Relaxed crystal structures

Ba2Au2Al6Si3 (I4mm), relaxed in r2SCAN:
{"group": "I4mm", "cell": {"a": 4.419, "c": 27.63}, "sites": [["Ba", "2a", 0, 0, 0], ["Ba", "2a", 0, 0, 0.2986], ["Au", "2a", 0, 0, 0.1456], ["Au", "2a", 0, 0, 0.7499], ["Al", "4b", 0, 0.5, 0.0968], ["Al", "4b", 0, 0.5, 0.1994], ["Al", "4b", 0, 0.5, 0.3991], ["Si", "2a", 0, 0, 0.4481], ["Si", "2a", 0, 0, 0.5445], ["Si", "2a", 0, 0, 0.8494]]}

AuAl8 (Cmmm), relaxed in r2SCAN:
{"group": "Cmmm", "cell": {"a": 4.023, "b": 18.88, "c": 3.994}, "sites": [["Au", "2a", 0, 0, 0], ["Al", "4i", 0, 0.1994, 0], ["Al", "4i", 0, 0.4108, 0], ["Al", "4j", 0, 0.0908, 0.5], ["Al", "4j", 0, 0.3067, 0.5]]}

AuSi (Cmcm), relaxed in r2SCAN:
{"group": "Cmcm", "cell": {"a": 4.178, "b": 12.79, "c": 2.684}, "sites": [["Au", "4c", 0, 0.1466, 0.25], ["Si", "4c", 0, 0.4139, 0.25]]}

Al9Si (P4/m), relaxed in r2SCAN:
{"group": "P4/m", "cell": {"a": 6.256, "c": 4}, "sites": [["Si", "1a", 0, 0, 0], ["Al", "1d", 0.5, 0.5, 0.5], ["Al", "4j", 0.199, 0.3989, 0], ["Al", "4k", 0.2982, 0.1, 0.5]]}

AuAl9 (Cmcm), relaxed in r2SCAN:
{"group": "Cmcm", "cell": {"a": 4.046, "b": 40.824, "c": 4.046}, "sites": [["Au", "4c", 0, 0.7889, 0.25], ["Al", "4c", 0, 0.25, 0.25], ["Al", "4c", 0, 0.1702, 0.25], ["Al", "4c", 0, 0.3299, 0.25], ["Al", "4c", 0, 0.8803, 0.25], ["Al", "4c", 0, 0.6226, 0.25], ["Al", "4c", 0, 0.0723, 0.25], ["Al", "4c", 0, 0.4276, 0.25], ["Al", "4c", 0, 0.9762, 0.25], ["Al", "4c", 0, 0.5241, 0.25]]}

Au3Si (Pnma), relaxed in r2SCAN:
{"group": "Pnma", "cell": {"a": 6.769, "b": 7.162, "c": 5.791}, "sites": [["Au", "4c", 0.0264, 0.25, 0.902], ["Au", "8d", 0.1788, 0.055, 0.3033], ["Si", "4c", 0.9025, 0.25, 0.4946]]}
